Relaxed structures: P42/mnm V8N(100) on Im-3 IrAs3(100)

3 cells of V8N(100) on 1 of IrAs3(100), with [001] along [001]; the film is strained by −2.1% and −4.2% in the plane and +3.6% along its normal. The learned potential PET-MAD placed the film on the substrate, for up to three pairs of terminations. DFT then relaxed up to 6 Å on each side of the interface, with the rest of the substrate held and the rest of the film rigid, and the same atoms of each slab alone.

The interface (72 As, 24 Ir, 9 N and 72 V atoms), relaxed in r2SCAN+rVV10:
177
Lattice="8.4924 0 0 0 8.4924 0 0 0 51.2" pbc="T T F"
As 1.118 2.925 6.507
As 7.367 2.917 6.504
As 3.045 8.484 7.859
As 5.441 8.483 7.853
As 4.245 3.113 8.245
As 4.245 5.404 8.157
Ir 2.13 2.113 8.647
Ir 6.36 2.111 8.645
Ir 2.17 6.413 8.748
Ir 6.319 6.414 8.748
As 8.49 1.237 9.458
As 1.257 4.259 9.472
As 7.232 4.261 9.471
As 8.491 7.278 9.459
As 3.011 1.284 10.777
As 5.48 1.284 10.776
As 3.004 7.226 10.783
As 5.486 7.225 10.783
As 0 1.233 12.044
As 1.282 4.242 11.961
As 7.21 4.243 11.961
As 0 7.26 12.044
Ir 2.123 2.123 12.874
Ir 6.369 2.123 12.874
Ir 2.123 6.369 12.874
Ir 6.369 6.369 12.874
As 4.246 3.013 13.704
As 4.246 5.479 13.704
As 2.953 0 13.764
As 5.539 0 13.764
As 1.233 2.953 14.997
As 7.26 2.953 14.997
As 1.233 5.539 14.997
As 7.26 5.539 14.997
As 2.953 0 16.23
As 5.539 0 16.23
As 4.246 3.013 16.29
As 4.246 5.479 16.29
Ir 2.123 2.123 17.12
Ir 6.369 2.123 17.12
Ir 2.123 6.369 17.12
Ir 6.369 6.369 17.12
As 0 1.233 17.95
As 0 7.26 17.95
As 1.293 4.246 18.01
As 7.199 4.246 18.01
As 3.013 1.293 19.243
As 5.479 1.293 19.243
As 3.013 7.199 19.243
As 5.479 7.199 19.243
As 0 1.233 20.536
As 1.293 4.246 20.476
As 7.199 4.246 20.476
As 0 7.26 20.536
Ir 2.123 2.123 21.366
Ir 6.369 2.123 21.366
Ir 2.123 6.369 21.366
Ir 6.369 6.369 21.366
As 4.246 3.013 22.196
As 4.246 5.479 22.196
As 2.953 0 22.256
As 5.539 0 22.256
As 1.233 2.953 23.489
As 7.26 2.953 23.489
As 1.233 5.539 23.489
As 7.26 5.539 23.489
As 2.953 0 24.722
As 5.539 0 24.722
As 4.246 3.013 24.782
As 4.246 5.479 24.782
Ir 2.123 2.123 25.612
Ir 6.369 2.123 25.612
Ir 2.123 6.369 25.612
Ir 6.369 6.369 25.612
As 0 1.243 26.43
As 0 7.283 26.434
As 1.29 4.247 26.485
As 7.203 4.247 26.486
As 3.002 1.24 27.721
As 5.49 1.24 27.721
As 3.01 7.207 27.731
As 5.483 7.208 27.73
As 1.265 4.309 28.977
As 7.228 4.309 28.978
As 0 7.347 29.017
As 0 1.306 29.057
As 4.246 3.353 29.527
Ir 6.368 2.219 29.85
Ir 2.096 6.443 29.825
Ir 6.396 6.443 29.825
Ir 2.125 2.22 29.85
As 4.247 5.622 30.481
As 2.619 8.475 31.215
As 5.873 8.475 31.215
V 0 3.757 31.68
V 4.247 1.889 31.758
V 2.949 3.953 31.824
V 5.546 3.951 31.822
V 1.217 1.813 32.168
V 7.28 1.811 32.166
As 1.424 5.9 32.157
As 7.068 5.9 32.156
V 1.447 8.185 33.545
V 7.042 8.184 33.545
V 4.244 8.288 33.499
V 2.946 6.145 34.037
V 5.543 6.143 34.034
V 2.826 2.003 34.146
V 5.664 2.002 34.144
V 1.431 4.085 34.059
V 4.245 4.057 34.071
V 7.059 4.084 34.058
V 8.491 6.144 34.078
V 8.491 2.012 34.289
N 4.245 0.894 35.034
N 1.425 0.865 35.067
N 7.064 0.864 35.067
V 1.425 6.245 36.131
V 4.245 6.243 36.138
V 7.064 6.245 36.131
V 2.836 8.409 36.072
V 5.653 8.409 36.073
V 8.491 8.402 36.091
V 2.817 4.189 36.24
V 5.673 4.188 36.24
V 8.491 4.196 36.258
V 4.245 2.224 36.446
V 1.427 2.225 36.478
V 7.061 2.225 36.477
V 2.829 6.467 38.165
V 5.66 6.467 38.165
V 8.491 6.467 38.165
V 1.414 8.418 38.407
V 4.245 8.418 38.407
V 7.076 8.418 38.407
V 2.829 1.986 38.524
V 5.66 1.986 38.524
V 8.491 1.986 38.524
V 1.414 4.175 38.529
V 4.245 4.175 38.529
V 7.075 4.175 38.529
N 2.828 5.146 39.554
N 5.659 5.146 39.554
N 8.49 5.146 39.554
V 1.413 6.129 40.56
V 4.244 6.129 40.56
V 7.074 6.129 40.56
V 2.828 8.338 40.583
V 5.659 8.338 40.583
V 8.49 8.338 40.583
V 1.415 1.894 40.714
V 4.245 1.894 40.714
V 7.076 1.894 40.714
V 2.829 3.84 40.954
V 5.66 3.84 40.954
V 8.491 3.84 40.954
V 1.412 8.155 42.623
V 4.243 8.155 42.623
V 7.074 8.155 42.623
V 2.828 6.152 42.767
V 5.659 6.152 42.767
V 8.49 6.152 42.767
V 2.827 1.82 43.002
V 5.658 1.82 43.002
V 8.489 1.82 43.002
V 1.412 4.083 43
V 4.243 4.083 43
V 7.074 4.083 43
N 1.411 1.041 44.148
N 4.241 1.041 44.148
N 7.072 1.041 44.148
V 1.413 6.134 44.737
V 4.244 6.134 44.737
V 7.074 6.134 44.737
V 2.827 8.273 44.703
V 5.658 8.273 44.703
V 8.489 8.273 44.703

The strained slab of P42/mnm V8N(100) alone (9 N and 72 V atoms), relaxed in r2SCAN+rVV10:
81
Lattice="8.4924 0 0 0 8.4924 0 0 0 25.92" pbc="T T F"
V 1.063 1.973 6.589
V 3.896 1.974 6.589
V 6.728 1.976 6.587
V 0.092 3.823 6.632
V 2.922 3.818 6.63
V 5.753 3.819 6.63
V 1.473 8.174 8.141
V 4.303 8.174 8.141
V 7.134 8.174 8.141
V 0.025 6.168 8.441
V 2.856 6.167 8.44
V 5.686 6.168 8.44
V 1.431 4.108 8.649
V 4.262 4.108 8.649
V 7.093 4.109 8.649
V 2.825 1.999 8.755
V 5.656 1.999 8.755
V 8.486 1.999 8.755
N 1.409 0.871 9.621
N 4.24 0.87 9.621
N 7.071 0.87 9.62
V 1.412 6.251 10.641
V 4.243 6.251 10.64
V 7.073 6.251 10.641
V 0.008 8.363 10.604
V 2.839 8.363 10.605
V 5.67 8.363 10.604
V 2.827 4.217 10.804
V 5.658 4.217 10.804
V 8.489 4.218 10.804
V 1.422 2.205 11.025
V 4.253 2.205 11.025
V 7.084 2.204 11.025
V 2.827 6.468 12.711
V 5.658 6.468 12.711
V 8.489 6.468 12.711
V 1.412 8.419 12.954
V 4.243 8.419 12.954
V 7.074 8.419 12.954
V 2.827 1.987 13.07
V 5.658 1.987 13.07
V 8.489 1.987 13.07
V 1.412 4.176 13.076
V 4.242 4.176 13.076
V 7.073 4.176 13.076
N 2.826 5.147 14.101
N 5.657 5.147 14.101
N 8.488 5.147 14.101
V 1.411 6.13 15.107
V 4.242 6.13 15.107
V 7.072 6.13 15.107
V 2.826 8.339 15.129
V 5.657 8.339 15.129
V 8.488 8.339 15.129
V 1.413 1.895 15.26
V 4.243 1.895 15.26
V 7.074 1.895 15.26
V 2.827 3.841 15.5
V 5.658 3.841 15.5
V 8.489 3.841 15.5
V 1.41 8.156 17.169
V 4.241 8.156 17.169
V 7.072 8.156 17.169
V 2.826 6.153 17.313
V 5.657 6.153 17.313
V 8.488 6.153 17.313
V 2.825 1.821 17.548
V 5.656 1.821 17.548
V 8.487 1.821 17.548
V 1.41 4.084 17.547
V 4.241 4.084 17.547
V 7.072 4.084 17.547
N 1.409 1.042 18.694
N 4.239 1.042 18.694
N 7.07 1.042 18.694
V 2.825 8.274 19.249
V 5.656 8.274 19.249
V 8.487 8.274 19.249
V 1.411 6.135 19.284
V 4.242 6.135 19.284
V 7.072 6.135 19.284

The interface (72 As, 24 Ir, 9 N and 72 V atoms), relaxed in r2SCAN+rVV10:
177
Lattice="8.4924 0 0 0 8.4924 0 0 0 51.2" pbc="T T F"
As 1.118 2.925 6.593
As 7.367 2.917 6.59
As 3.045 8.484 7.946
As 5.441 8.483 7.939
As 4.245 5.404 8.243
As 4.245 3.113 8.331
Ir 2.13 2.113 8.734
Ir 6.36 2.111 8.732
Ir 2.17 6.413 8.835
Ir 6.319 6.414 8.835
As 8.49 1.237 9.545
As 8.491 7.278 9.545
As 1.257 4.259 9.558
As 7.232 4.261 9.557
As 3.011 1.284 10.863
As 5.48 1.284 10.863
As 3.004 7.226 10.869
As 5.486 7.225 10.869
As 1.282 4.242 12.047
As 7.21 4.243 12.047
As 0 1.233 12.13
As 0 7.26 12.13
Ir 2.123 2.123 12.96
Ir 6.369 2.123 12.96
Ir 2.123 6.369 12.96
Ir 6.369 6.369 12.96
As 4.246 3.013 13.79
As 4.246 5.479 13.79
As 2.953 0 13.85
As 5.539 0 13.85
As 1.233 2.953 15.083
As 7.26 2.953 15.083
As 1.233 5.539 15.083
As 7.26 5.539 15.083
As 2.953 0 16.316
As 5.539 0 16.316
As 4.246 3.013 16.376
As 4.246 5.479 16.376
Ir 2.123 2.123 17.206
Ir 6.369 2.123 17.206
Ir 2.123 6.369 17.206
Ir 6.369 6.369 17.206
As 0 1.233 18.036
As 0 7.26 18.036
As 1.293 4.246 18.096
As 7.199 4.246 18.096
As 3.013 1.293 19.329
As 5.479 1.293 19.329
As 3.013 7.199 19.329
As 5.479 7.199 19.329
As 0 1.233 20.622
As 1.293 4.246 20.562
As 7.199 4.246 20.562
As 0 7.26 20.622
Ir 2.123 2.123 21.453
Ir 6.369 2.123 21.453
Ir 2.123 6.369 21.453
Ir 6.369 6.369 21.453
As 2.953 0 22.343
As 5.539 0 22.343
As 4.246 3.013 22.283
As 4.246 5.479 22.283
As 1.233 2.953 23.576
As 7.26 2.953 23.576
As 1.233 5.539 23.576
As 7.26 5.539 23.576
As 2.953 0 24.809
As 5.539 0 24.809
As 4.246 3.013 24.869
As 4.246 5.479 24.869
Ir 2.123 2.123 25.699
Ir 6.369 2.123 25.699
Ir 2.123 6.369 25.699
Ir 6.369 6.369 25.699
As 0.002 1.241 26.525
As 0 7.278 26.457
As 1.279 4.237 26.569
As 7.192 4.232 26.627
As 5.415 7.227 27.742
As 2.989 7.201 27.827
As 3.006 1.299 27.886
As 5.495 1.314 27.882
As 1.319 4.124 29.035
As 0.014 7.209 28.961
As 7.207 4.176 29.127
As 0.019 1.175 29.166
Ir 6.325 6.375 29.74
Ir 2.125 6.271 29.899
Ir 2.093 2.019 30.078
Ir 6.462 2.052 30.091
As 4.284 5.477 30.842
As 4.283 3.027 30.872
As 5.574 8.436 31.012
As 2.774 8.371 31.085
As 0.915 4.835 31.611
As 7.479 6.385 31.734
V 0.126 2.307 32.591
V 2.854 2.089 32.748
V 5.865 2.074 32.679
V 2.849 6.463 32.957
V 4.314 0.111 33.141
V 7.254 0.134 33.105
V 1.424 0.208 33.187
V 5.622 6.51 33.218
V 4.372 4.298 33.258
V 7.255 4.411 33.394
V 0.29 6.628 33.574
V 1.629 4.438 33.746
N 5.812 3.308 34.147
N 3.008 3.243 34.267
N 0.137 3.302 34.266
V 5.794 0.159 35.247
V 4.421 2.282 35.212
V 7.206 2.316 35.2
V 0.093 0.204 35.341
V 2.948 0.169 35.254
V 1.532 2.293 35.265
V 4.35 6.627 35.337
V 1.573 6.63 35.527
V 7.183 6.631 35.46
V 5.776 4.632 35.59
V 0.096 4.649 35.737
V 3.036 4.586 35.711
V 4.365 0.38 37.335
V 1.551 0.403 37.363
V 7.179 0.413 37.368
V 2.961 2.335 37.582
V 5.788 2.343 37.556
V 0.12 2.355 37.59
V 1.548 4.376 37.722
V 4.389 4.372 37.684
V 7.178 4.395 37.703
V 2.945 6.581 37.719
V 5.781 6.592 37.7
V 0.113 6.58 37.762
N 1.532 7.559 38.737
N 4.363 7.559 38.737
N 7.194 7.559 38.737
V 0.117 0.037 39.763
V 2.948 0.037 39.763
V 5.779 0.037 39.763
V 1.533 2.225 39.769
V 4.364 2.225 39.769
V 7.195 2.225 39.769
V 0.118 4.275 39.878
V 2.949 4.275 39.878
V 5.78 4.275 39.878
V 1.532 6.227 40.105
V 4.363 6.227 40.105
V 7.194 6.227 40.105
V 0.116 2.022 41.824
V 2.947 2.022 41.824
V 5.778 2.022 41.824
V 1.533 0.023 42.038
V 4.363 0.023 42.038
V 7.194 0.023 42.038
V 0.117 6.444 42.133
V 2.947 6.444 42.133
V 5.778 6.444 42.133
V 1.527 4.281 42.183
V 4.358 4.281 42.183
V 7.189 4.281 42.183
N 0.111 3.369 43.275
N 2.942 3.369 43.275
N 5.773 3.369 43.275
V 1.528 2.203 44.014
V 4.359 2.203 44.014
V 7.189 2.203 44.014
V 0.116 0.084 44.157
V 2.947 0.084 44.157
V 5.777 0.084 44.157
V 1.531 6.515 44.212
V 4.362 6.515 44.212
V 7.193 6.515 44.212
V 0.113 4.685 44.634
V 2.943 4.685 44.634
V 5.774 4.685 44.634

The strained slab of P42/mnm V8N(100) alone (9 N and 72 V atoms), relaxed in r2SCAN+rVV10:
81
Lattice="8.4924 0 0 0 8.4924 0 0 0 25.6" pbc="T T F"
V 0.111 1.921 6.886
V 2.942 1.921 6.886
V 5.773 1.921 6.886
V 1.527 0.026 7.309
V 4.358 0.026 7.309
V 7.189 0.026 7.309
V 0.112 6.526 7.336
V 2.943 6.526 7.336
V 5.774 6.526 7.336
V 1.526 4.451 7.495
V 4.357 4.451 7.495
V 7.188 4.451 7.495
N 0.111 3.246 8.221
N 2.942 3.246 8.221
N 5.773 3.246 8.221
V 1.527 2.284 9.306
V 4.358 2.284 9.306
V 7.189 2.284 9.306
V 0.112 0.134 9.409
V 2.943 0.134 9.409
V 5.773 0.134 9.409
V 1.527 6.576 9.521
V 4.358 6.576 9.521
V 7.189 6.576 9.521
V 0.112 4.572 9.685
V 2.942 4.572 9.685
V 5.773 4.572 9.685
V 1.527 0.366 11.433
V 4.358 0.366 11.433
V 7.189 0.366 11.433
V 0.112 2.324 11.636
V 2.943 2.324 11.636
V 5.774 2.324 11.636
V 1.528 4.355 11.743
V 4.358 4.355 11.743
V 7.189 4.355 11.743
V 0.112 6.546 11.793
V 2.942 6.546 11.793
V 5.773 6.546 11.793
N 1.527 7.522 12.803
N 4.358 7.522 12.803
N 7.188 7.522 12.803
V 0.111 0 13.83
V 2.942 0 13.83
V 5.773 0 13.83
V 1.527 2.187 13.836
V 4.358 2.187 13.836
V 7.189 2.187 13.836
V 0.113 4.237 13.945
V 2.943 4.237 13.945
V 5.774 4.237 13.945
V 1.527 6.19 14.172
V 4.358 6.19 14.172
V 7.188 6.19 14.172
V 0.11 1.985 15.891
V 2.941 1.985 15.891
V 5.772 1.985 15.891
V 1.527 8.479 16.105
V 4.358 8.479 16.105
V 7.189 8.479 16.105
V 1.522 4.243 16.25
V 4.353 4.243 16.25
V 7.183 4.243 16.25
V 0.111 6.407 16.2
V 2.942 6.407 16.2
V 5.773 6.407 16.2
N 0.106 3.332 17.342
N 2.937 3.332 17.342
N 5.767 3.332 17.342
V 1.522 2.166 18.081
V 4.353 2.166 18.081
V 7.184 2.166 18.081
V 0.11 0.046 18.224
V 2.941 0.046 18.224
V 5.772 0.046 18.224
V 1.526 6.478 18.279
V 4.356 6.478 18.279
V 7.187 6.478 18.279
V 0.107 4.648 18.701
V 2.938 4.648 18.701
V 5.769 4.648 18.701

The interface (72 As, 24 Ir, 9 N and 72 V atoms), relaxed in r2SCAN+rVV10:
177
Lattice="8.4924 0 0 0 8.4924 0 0 0 51.84" pbc="T T F"
As 1.118 2.925 6.628
As 7.367 2.917 6.625
As 3.045 8.484 7.98
As 5.441 8.483 7.973
As 4.245 5.404 8.278
As 4.245 3.113 8.366
Ir 2.13 2.113 8.768
Ir 6.36 2.111 8.766
Ir 2.17 6.413 8.869
Ir 6.319 6.414 8.869
As 8.49 1.237 9.579
As 1.257 4.259 9.593
As 7.232 4.261 9.592
As 8.491 7.278 9.58
As 3.011 1.284 10.897
As 5.48 1.284 10.897
As 3.004 7.226 10.903
As 5.486 7.225 10.903
As 1.282 4.242 12.082
As 7.21 4.243 12.082
As 0 1.233 12.164
As 0 7.26 12.164
Ir 2.123 2.123 12.994
Ir 6.369 2.123 12.994
Ir 2.123 6.369 12.994
Ir 6.369 6.369 12.994
As 4.246 3.013 13.825
As 4.246 5.479 13.825
As 2.953 0 13.885
As 5.539 0 13.885
As 1.233 2.953 15.117
As 7.26 2.953 15.117
As 1.233 5.539 15.117
As 7.26 5.539 15.117
As 2.953 0 16.351
As 5.539 0 16.351
As 4.246 3.013 16.41
As 4.246 5.479 16.41
Ir 2.123 2.123 17.241
Ir 6.369 2.123 17.241
Ir 2.123 6.369 17.241
Ir 6.369 6.369 17.241
As 0 1.233 18.071
As 1.293 4.246 18.131
As 7.199 4.246 18.131
As 0 7.26 18.071
As 3.013 1.293 19.364
As 5.479 1.293 19.364
As 3.013 7.199 19.364
As 5.479 7.199 19.364
As 1.293 4.246 20.597
As 7.199 4.246 20.597
As 0 1.233 20.657
As 0 7.26 20.657
Ir 2.123 2.123 21.487
Ir 6.369 2.123 21.487
Ir 2.123 6.369 21.487
Ir 6.369 6.369 21.487
As 4.246 3.013 22.317
As 4.246 5.479 22.317
As 2.953 0 22.377
As 5.539 0 22.377
As 1.233 2.953 23.61
As 7.26 2.953 23.61
As 1.233 5.539 23.61
As 7.26 5.539 23.61
As 2.953 0 24.843
As 5.539 0 24.843
As 4.246 3.013 24.903
As 4.246 5.479 24.903
Ir 2.123 2.123 25.733
Ir 6.369 2.123 25.733
Ir 2.123 6.369 25.733
Ir 6.369 6.369 25.733
As 0 1.228 26.545
As 1.288 4.246 26.64
As 7.203 4.245 26.641
As 0 7.265 26.57
As 3.003 1.251 27.819
As 5.491 1.251 27.821
As 3.005 7.169 27.858
As 5.489 7.168 27.86
As 0 1.228 29.148
As 1.246 4.28 29.144
As 7.248 4.278 29.147
As 0.001 7.263 29.185
Ir 2.059 2.145 29.942
Ir 6.434 2.142 29.948
Ir 2.121 6.38 29.985
Ir 6.374 6.379 29.988
As 4.247 3.127 30.134
As 2.94 0.033 30.732
As 5.553 0.029 30.737
As 4.247 5.425 30.765
V 0.005 3.196 31.993
V 2.935 3.438 32.279
V 5.559 3.448 32.285
As 1.449 5.442 32.362
As 7.055 5.446 32.37
V 1.439 1.125 32.476
V 7.079 1.129 32.478
V 4.257 1.121 32.588
N 0.012 0.061 33.194
N 2.857 0.104 33.486
N 5.662 0.111 33.489
V 1.421 3.513 34.418
V 7.098 3.514 34.418
V 0.016 5.527 34.396
V 2.943 5.517 34.392
V 5.584 5.525 34.409
V 1.399 7.756 34.396
V 7.117 7.757 34.397
V 0.011 1.514 34.647
V 4.258 3.483 34.55
V 4.261 7.828 34.557
V 2.797 1.594 34.765
V 5.72 1.599 34.766
V 1.445 5.771 36.441
V 7.08 5.771 36.443
V 4.259 5.784 36.487
V 0.015 7.727 36.672
V 2.827 7.743 36.734
V 5.695 7.742 36.734
V 1.409 1.301 36.771
V 4.26 1.29 36.794
V 7.11 1.301 36.772
V 0.015 3.507 36.753
V 2.844 3.488 36.803
V 5.678 3.489 36.805
N 1.424 4.449 37.814
N 4.26 4.442 37.83
N 7.098 4.449 37.815
V 0.014 5.424 38.838
V 2.845 5.424 38.838
V 5.676 5.424 38.838
V 1.43 7.612 38.844
V 4.261 7.612 38.844
V 7.092 7.612 38.844
V 0.014 1.182 38.964
V 2.845 1.182 38.964
V 5.675 1.182 38.964
V 1.43 3.137 39.205
V 4.261 3.137 39.205
V 7.092 3.137 39.205
V 0.011 7.402 40.892
V 2.842 7.402 40.892
V 5.673 7.402 40.892
V 1.431 5.394 41.105
V 4.261 5.394 41.105
V 7.092 5.394 41.105
V 1.425 1.184 41.262
V 4.256 1.184 41.262
V 7.087 1.184 41.262
V 0.016 3.326 41.277
V 2.846 3.326 41.277
V 5.677 3.326 41.277
N 0.01 0.26 42.297
N 2.841 0.26 42.297
N 5.672 0.26 42.297
V 0.013 5.504 43.229
V 2.844 5.504 43.229
V 5.675 5.504 43.229
V 1.426 7.617 43.213
V 4.256 7.617 43.213
V 7.087 7.617 43.213
V 1.431 3.41 43.425
V 4.261 3.41 43.425
V 7.092 3.41 43.425
V 0.009 1.421 43.792
V 2.84 1.421 43.792
V 5.671 1.421 43.792
V 1.421 5.566 45.208
V 4.252 5.566 45.208
V 7.083 5.566 45.208
V 0.019 7.555 45.265
V 2.85 7.555 45.265
V 5.681 7.555 45.265

The strained slab of P42/mnm V8N(100) alone (9 N and 72 V atoms), relaxed in r2SCAN+rVV10:
81
Lattice="8.4924 0 0 0 8.4924 0 0 0 25.92" pbc="T T F"
V 1.429 1.312 6.654
V 4.26 1.312 6.654
V 7.091 1.312 6.654
V 0.014 3.429 6.654
V 2.845 3.429 6.654
V 5.676 3.429 6.654
N 0.014 0.059 7.212
N 2.845 0.059 7.212
N 5.676 0.059 7.212
V 0.014 5.536 8.338
V 2.845 5.536 8.338
V 5.676 5.536 8.338
V 1.43 7.732 8.341
V 4.26 7.732 8.341
V 7.091 7.732 8.341
V 1.43 3.423 8.621
V 4.26 3.423 8.621
V 7.091 3.423 8.621
V 0.014 1.438 8.751
V 2.845 1.438 8.751
V 5.676 1.438 8.751
V 1.43 5.708 10.419
V 4.261 5.708 10.419
V 7.092 5.708 10.419
V 0.015 7.66 10.661
V 2.845 7.66 10.661
V 5.676 7.66 10.661
V 1.43 1.204 10.807
V 4.261 1.204 10.807
V 7.091 1.204 10.807
V 0.014 3.407 10.865
V 2.845 3.407 10.865
V 5.676 3.407 10.865
N 1.43 4.414 11.833
N 4.26 4.414 11.833
N 7.091 4.414 11.833
V 0.014 5.377 12.848
V 2.845 5.377 12.848
V 5.676 5.377 12.848
V 1.43 7.564 12.855
V 4.261 7.564 12.855
V 7.092 7.564 12.855
V 0.014 1.134 12.975
V 2.845 1.134 12.975
V 5.675 1.134 12.975
V 1.43 3.09 13.215
V 4.261 3.09 13.215
V 7.091 3.09 13.215
V 0.011 7.354 14.902
V 2.842 7.354 14.902
V 5.673 7.354 14.902
V 1.43 5.347 15.116
V 4.261 5.347 15.116
V 7.092 5.347 15.116
V 1.425 1.136 15.272
V 4.256 1.136 15.272
V 7.087 1.136 15.272
V 0.016 3.279 15.287
V 2.846 3.279 15.287
V 5.677 3.279 15.287
N 0.01 0.212 16.307
N 2.841 0.212 16.307
N 5.671 0.212 16.307
V 0.013 5.456 17.239
V 2.844 5.456 17.239
V 5.675 5.456 17.239
V 1.425 7.569 17.223
V 4.256 7.569 17.223
V 7.087 7.569 17.223
V 1.431 3.362 17.436
V 4.261 3.362 17.436
V 7.092 3.362 17.436
V 0.009 1.374 17.802
V 2.84 1.374 17.802
V 5.671 1.374 17.802
V 1.421 5.519 19.218
V 4.252 5.519 19.218
V 7.082 5.519 19.218
V 0.019 7.508 19.275
V 2.85 7.508 19.275
V 5.681 7.508 19.275
